Relaxed structures from a DFT study of SiH2(NEt2)2 adsorbed on bare Ru(0001)

They can include metastable forms and reference structures, such as a clean host or a free molecule. Learned potentials proposed many of the starting structures, and made any amorphous part.

A slab (C8H22N2Ru100Si), relaxed in vdW-DF2 with the first 50 atoms held:
133
Lattice="13.9732 0 0 -6.9866 12.1011 0 0 0 31.086" pbc="T T F"
Ru 0 1.613 5.181
Ru 2.795 1.613 5.181
Ru 5.589 1.613 5.181
Ru 8.384 1.613 5.181
Ru 11.178 1.613 5.181
Ru -1.398 4.034 5.181
Ru 1.398 4.034 5.181
Ru 4.191 4.034 5.181
Ru 6.986 4.034 5.181
Ru 9.782 4.034 5.181
Ru -2.795 6.455 5.181
Ru 0 6.455 5.181
Ru 2.795 6.455 5.181
Ru 5.589 6.455 5.181
Ru 8.384 6.455 5.181
Ru -4.191 8.874 5.181
Ru -1.398 8.874 5.181
Ru 1.398 8.874 5.181
Ru 4.191 8.874 5.181
Ru 6.986 8.874 5.181
Ru -5.589 11.295 5.181
Ru -2.795 11.295 5.181
Ru 0 11.295 5.181
Ru 2.795 11.295 5.181
Ru 5.589 11.295 5.181
Ru 1.398 0.807 7.384
Ru 4.191 0.807 7.384
Ru 6.986 0.807 7.384
Ru 9.782 0.807 7.384
Ru 12.575 0.807 7.384
Ru 0 3.227 7.384
Ru 2.795 3.227 7.384
Ru 5.589 3.227 7.384
Ru 8.384 3.227 7.384
Ru 11.178 3.227 7.384
Ru -1.398 5.647 7.384
Ru 1.398 5.647 7.384
Ru 4.191 5.647 7.384
Ru 6.986 5.647 7.384
Ru 9.782 5.647 7.384
Ru -2.795 8.068 7.384
Ru 0 8.068 7.384
Ru 2.795 8.068 7.384
Ru 5.589 8.068 7.384
Ru 8.384 8.068 7.384
Ru -4.191 10.487 7.384
Ru -1.398 10.487 7.384
Ru 1.398 10.487 7.384
Ru 4.191 10.487 7.384
Ru 6.986 10.487 7.384
Ru -0.005 1.616 9.584
Ru 2.791 1.615 9.586
Ru 5.584 1.615 9.588
Ru 8.381 1.617 9.585
Ru 11.176 1.614 9.591
Ru -1.4 4.037 9.592
Ru 1.393 4.034 9.589
Ru 4.187 4.037 9.584
Ru 6.984 4.034 9.591
Ru 9.776 4.036 9.585
Ru -2.798 6.456 9.585
Ru -0.005 6.455 9.588
Ru 2.792 6.456 9.587
Ru 5.585 6.456 9.59
Ru 8.382 6.458 9.589
Ru -4.197 8.877 9.588
Ru -1.4 8.877 9.586
Ru 1.394 8.878 9.587
Ru 4.19 8.876 9.589
Ru 6.982 8.875 9.585
Ru -5.592 11.296 9.587
Ru -2.798 11.297 9.587
Ru -0.004 11.295 9.585
Ru 2.79 11.297 9.593
Ru 5.585 11.299 9.587
Ru 1.392 0.81 11.714
Ru 4.187 0.808 11.714
Ru 6.977 0.808 11.711
Ru 9.769 0.797 11.721
Ru 12.585 0.794 11.709
Ru 0.01 3.231 11.711
Ru 2.788 3.228 11.713
Ru 5.582 3.22 11.71
Ru 8.365 3.23 11.703
Ru 11.175 3.239 11.732
Ru 1.395 5.65 11.714
Ru 6.984 5.649 11.725
Ru -1.396 5.661 11.711
Ru 4.18 5.652 11.712
Ru 9.781 5.662 11.706
Ru -2.799 8.069 11.715
Ru -0.004 8.07 11.714
Ru 2.791 8.07 11.714
Ru 5.582 8.076 11.714
Ru 8.385 8.078 11.711
Ru -4.197 10.49 11.715
Ru -1.401 10.49 11.715
Ru 1.391 10.488 11.714
Ru 4.19 10.486 11.715
Ru 6.982 10.491 11.715
H 11.049 3.146 13.98
H 9.68 1.231 14.242
H 7.08 5.434 14.237
H 5.535 2.999 14.844
H 4.902 4.649 14.853
H 8.601 5.874 14.986
H 7.083 7.798 15.014
H 7.359 1.595 15.138
H -0.701 2.853 15.056
C 11.134 3.196 15.104
H 12.343 1.359 15.173
C 7.547 5.69 15.216
C 9.517 1.353 15.335
H 11.281 4.251 15.337
H 0.919 12.025 15.299
C 12.388 2.397 15.51
C 5.133 3.789 15.485
C 8.073 0.945 15.649
N 9.872 2.744 15.69
C 6.91 6.994 15.735
H 10.209 0.647 15.812
H 4.192 3.434 15.914
H 5.83 6.896 15.867
N 7.471 4.548 16.139
H 12.507 2.407 16.596
C 6.121 4.152 16.611
H 7.865 0.97 16.721
Si 8.933 3.811 16.731
H 7.352 7.282 16.692
H 9.902 4.89 17.024
H 5.685 4.954 17.22
H 6.244 3.294 17.275
H 8.517 3.055 17.93

A slab (C8H22N2Ru100Si), relaxed in rev-vdW-DF2 with the first 50 atoms held:
133
Lattice="13.5565 0 0 -6.7782 11.7403 0 0 0 30.159" pbc="T T F"
Ru 0 1.565 5.027
Ru 2.711 1.565 5.027
Ru 5.423 1.565 5.027
Ru 8.134 1.565 5.027
Ru 10.845 1.565 5.027
Ru -1.356 3.914 5.027
Ru 1.356 3.914 5.027
Ru 4.066 3.914 5.027
Ru 6.778 3.914 5.027
Ru 9.49 3.914 5.027
Ru -2.711 6.262 5.027
Ru 0 6.262 5.027
Ru 2.711 6.262 5.027
Ru 5.423 6.262 5.027
Ru 8.134 6.262 5.027
Ru -4.066 8.609 5.027
Ru -1.356 8.609 5.027
Ru 1.356 8.609 5.027
Ru 4.066 8.609 5.027
Ru 6.778 8.609 5.027
Ru -5.423 10.958 5.027
Ru -2.711 10.958 5.027
Ru 0 10.958 5.027
Ru 2.711 10.958 5.027
Ru 5.423 10.958 5.027
Ru 1.356 0.783 7.164
Ru 4.066 0.783 7.164
Ru 6.778 0.783 7.164
Ru 9.49 0.783 7.164
Ru 12.2 0.783 7.164
Ru 0 3.131 7.164
Ru 2.711 3.131 7.164
Ru 5.423 3.131 7.164
Ru 8.134 3.131 7.164
Ru 10.845 3.131 7.164
Ru -1.356 5.479 7.164
Ru 1.356 5.479 7.164
Ru 4.066 5.479 7.164
Ru 6.778 5.479 7.164
Ru 9.49 5.479 7.164
Ru -2.711 7.827 7.164
Ru 0 7.827 7.164
Ru 2.711 7.827 7.164
Ru 5.423 7.827 7.164
Ru 8.134 7.827 7.164
Ru -4.066 10.175 7.164
Ru -1.356 10.175 7.164
Ru 1.356 10.175 7.164
Ru 4.066 10.175 7.164
Ru 6.778 10.175 7.164
Ru -0.007 1.571 9.288
Ru 2.711 1.574 9.301
Ru 5.425 1.566 9.303
Ru 8.135 1.564 9.3
Ru 10.847 1.57 9.304
Ru -1.365 3.923 9.272
Ru 1.362 3.908 9.304
Ru 4.07 3.912 9.308
Ru 6.779 3.911 9.301
Ru 9.488 3.913 9.3
Ru -2.72 6.27 9.292
Ru 0 6.259 9.303
Ru 2.713 6.264 9.299
Ru 5.424 6.263 9.304
Ru 8.134 6.26 9.3
Ru -4.061 8.609 9.307
Ru -1.355 8.61 9.299
Ru 1.357 8.615 9.298
Ru 4.066 8.61 9.299
Ru 6.775 8.61 9.307
Ru -5.422 10.947 9.28
Ru -2.714 10.96 9.3
Ru 0.004 10.956 9.298
Ru 2.71 10.956 9.296
Ru 5.428 10.957 9.298
Ru 1.379 0.73 11.438
Ru 4.11 0.76 11.355
Ru 6.788 0.78 11.365
Ru 9.492 0.782 11.361
Ru 12.161 0.775 11.375
Ru -0.013 3.136 11.43
Ru 2.754 3.141 11.444
Ru 5.464 3.127 11.357
Ru 8.139 3.127 11.367
Ru 10.831 3.13 11.362
Ru -1.381 5.502 11.371
Ru 1.359 5.526 11.372
Ru 4.08 5.498 11.364
Ru 6.791 5.479 11.361
Ru 9.491 5.474 11.364
Ru -2.701 7.823 11.365
Ru 0.006 7.837 11.366
Ru 2.706 7.839 11.365
Ru 5.422 7.833 11.364
Ru 8.135 7.824 11.366
Ru -4.055 10.144 11.362
Ru 6.772 10.144 11.359
Ru -1.353 10.174 11.365
Ru 1.36 10.176 11.367
Ru 4.07 10.171 11.363
H -0.053 4.661 12.443
H 1.645 0.423 13.071
Si 0.993 2.135 13.329
H 12.316 0.609 13.536
H 4.326 5.112 13.557
H 3.688 1.18 13.699
N 2.574 2.967 13.742
H 1.751 4.896 13.869
H 4.619 2.612 14.138
C 3.652 2.107 14.307
C 2.487 4.291 14.428
C 3.795 5.053 14.536
C 12.602 0.708 14.619
H 7.079 10.679 14.579
N 0.108 1.704 14.765
H 3.596 6.083 14.862
H -0.587 4.425 15.025
H 5.376 10.362 14.997
H 11.68 1.074 15.105
C 6.21 11.068 15.132
H 4.506 4.595 15.239
H 11.583 3.398 15.428
H 2.079 4.158 15.444
C 3.49 1.721 15.773
C -0.982 3.725 15.777
H 2.556 1.163 15.935
C -0.042 2.534 15.966
H 4.33 1.072 16.061
H 6.468 11.105 16.201
H 0.947 2.878 16.299
H 3.502 2.595 16.44
H -1.115 4.271 16.723
H -0.414 1.884 16.777

A slab (C8H22N2Ru100Si), relaxed in vdW-DF2 with the first 50 atoms held:
133
Lattice="13.9732 0 0 -6.9866 12.1011 0 0 0 31.086" pbc="T T F"
Ru 0 1.613 5.181
Ru 2.795 1.613 5.181
Ru 5.589 1.613 5.181
Ru 8.384 1.613 5.181
Ru 11.178 1.613 5.181
Ru -1.398 4.034 5.181
Ru 1.398 4.034 5.181
Ru 4.191 4.034 5.181
Ru 6.986 4.034 5.181
Ru 9.782 4.034 5.181
Ru -2.795 6.455 5.181
Ru 0 6.455 5.181
Ru 2.795 6.455 5.181
Ru 5.589 6.455 5.181
Ru 8.384 6.455 5.181
Ru -4.191 8.874 5.181
Ru -1.398 8.874 5.181
Ru 1.398 8.874 5.181
Ru 4.191 8.874 5.181
Ru 6.986 8.874 5.181
Ru -5.589 11.295 5.181
Ru -2.795 11.295 5.181
Ru 0 11.295 5.181
Ru 2.795 11.295 5.181
Ru 5.589 11.295 5.181
Ru 1.398 0.807 7.384
Ru 4.191 0.807 7.384
Ru 6.986 0.807 7.384
Ru 9.782 0.807 7.384
Ru 12.575 0.807 7.384
Ru 0 3.227 7.384
Ru 2.795 3.227 7.384
Ru 5.589 3.227 7.384
Ru 8.384 3.227 7.384
Ru 11.178 3.227 7.384
Ru -1.398 5.647 7.384
Ru 1.398 5.647 7.384
Ru 4.191 5.647 7.384
Ru 6.986 5.647 7.384
Ru 9.782 5.647 7.384
Ru -2.795 8.068 7.384
Ru 0 8.068 7.384
Ru 2.795 8.068 7.384
Ru 5.589 8.068 7.384
Ru 8.384 8.068 7.384
Ru -4.191 10.487 7.384
Ru -1.398 10.487 7.384
Ru 1.398 10.487 7.384
Ru 4.191 10.487 7.384
Ru 6.986 10.487 7.384
Ru -0.006 1.623 9.581
Ru 2.791 1.625 9.594
Ru 5.589 1.615 9.586
Ru 8.382 1.614 9.584
Ru 11.178 1.62 9.586
Ru -1.405 4.044 9.556
Ru 1.4 4.025 9.6
Ru 4.193 4.032 9.598
Ru 6.987 4.032 9.587
Ru 9.778 4.034 9.586
Ru -2.805 6.463 9.578
Ru -0.004 6.451 9.588
Ru 2.795 6.457 9.581
Ru 5.588 6.456 9.588
Ru 8.382 6.453 9.584
Ru -4.187 8.875 9.593
Ru -1.399 8.876 9.583
Ru 1.397 8.882 9.582
Ru 4.189 8.875 9.583
Ru 6.982 8.876 9.592
Ru -5.589 11.289 9.574
Ru -2.8 11.297 9.583
Ru 0.003 11.294 9.584
Ru 2.79 11.293 9.581
Ru 5.593 11.294 9.581
Ru 4.238 0.78 11.693
Ru 6.988 0.807 11.712
Ru 9.782 0.806 11.706
Ru 12.518 0.799 11.706
Ru 5.628 3.224 11.703
Ru 8.39 3.224 11.714
Ru 11.163 3.222 11.707
Ru 6.995 5.647 11.708
Ru 9.78 5.644 11.71
Ru -1.432 5.673 11.72
Ru 1.401 5.708 11.715
Ru 4.204 5.67 11.702
Ru -2.784 8.063 11.712
Ru 0.005 8.082 11.71
Ru 2.786 8.074 11.709
Ru 5.585 8.075 11.711
Ru 8.382 8.066 11.711
Ru -4.179 10.458 11.706
Ru -1.399 10.49 11.711
Ru 1.399 10.49 11.713
Ru 4.194 10.486 11.708
Ru 6.981 10.454 11.701
Ru 1.411 0.76 11.8
Ru -0.005 3.216 11.819
Ru 2.847 3.24 11.802
H -0.051 4.818 12.765
H 1.589 0.628 13.525
Si 0.981 2.218 13.79
H 12.814 0.473 14.052
H 4.311 5.255 14.142
H 3.672 1.238 14.286
N 2.563 3.039 14.257
H 1.758 4.988 14.381
H 4.592 2.653 14.744
C 3.627 2.157 14.876
C 2.467 4.383 14.95
C 13.027 0.684 15.112
C 3.788 5.149 15.1
N 0.048 1.782 15.217
H 7.426 11.116 15.302
H -0.799 4.504 15.387
H 12.073 1.013 15.537
H 3.573 6.153 15.471
H 5.744 10.708 15.68
H 11.833 3.423 15.762
H 4.477 4.668 15.798
C 6.513 11.481 15.778
H 2.041 4.25 15.948
C -1.187 3.807 16.133
C 3.417 1.787 16.357
C -0.189 2.659 16.394
H 2.481 1.245 16.501
H 4.239 1.139 16.672
H 0.76 3.065 16.743
H 6.715 11.635 16.841
H 3.419 2.664 17.008
H -1.377 4.362 17.056
H -0.559 2.027 17.207
